Relaxed surfaces of Li2SiSb (P4/mmm)

Miller indices refer to the conventional cell with roughly a = 4.0 Å, c = 3.9 Å. A slab's termination, or an adsorbate's site, needn't be the most stable one. Unless it was free, the lattice is the bulk crystal's, which may come from another functional.

A (111) slab (14 Li, 7 Sb and 7 Si atoms), relaxed in r2SCAN:
28
Lattice="5.7842 0 0 2.8921 5.1244 0 0 0 28.6049" pbc="T T F"
Sb 2.892 3.597 6.912
Li 1.468 1.042 7.059
Li 4.317 1.042 7.059
Si 5.784 3.6 7.183
Si 2.892 2.152 9.273
Sb 5.784 2.076 9.366
Li 4.327 4.622 9.479
Li 7.242 4.622 9.479
Li 4.333 2.807 11.838
Li 7.235 2.807 11.838
Sb 2.892 0.249 11.918
Si 5.784 0.221 11.98
Li 1.446 1.158 14.302
Li 4.338 1.158 14.302
Sb 2.892 3.72 14.302
Si 5.784 3.72 14.302
Si 2.892 2.094 16.624
Sb 5.784 2.066 16.687
Li 4.333 4.632 16.767
Li 7.235 4.632 16.767
Li 4.327 2.818 19.126
Li 7.242 2.818 19.126
Sb 2.892 0.239 19.239
Si 5.784 0.164 19.332
Si 5.784 3.839 21.422
Li 1.425 1.273 21.546
Li 4.36 1.273 21.546
Sb 2.892 3.843 21.693

A (101) slab (10 Li, 5 Sb and 5 Si atoms), relaxed in r2SCAN with the first 8 atoms held:
20
Lattice="4.0901 0 0 0 5.8842 0 0 0 27.5119" pbc="T T F"
Si 0 0.198 11.551
Li 0 3.14 11.551
Li 2.045 1.719 13.021
Sb 2.045 4.661 13.021
Li 0 0.297 14.491
Si 0 3.239 14.491
Sb 2.045 1.818 15.961
Li 2.045 4.76 15.961
Sb 2.045 4.529 7.082
Li 2.045 1.696 7.208
Si 0 3.279 8.321
Li 0 0.144 8.712
Li 2.045 4.491 10.017
Sb 2.045 1.542 10.203
Si 0 0.446 17.293
Li 0 3.384 17.43
Li 2.045 1.501 18.802
Sb 2.045 4.298 19.402
Si 0 2.837 20.289
Li 0 0.117 20.408
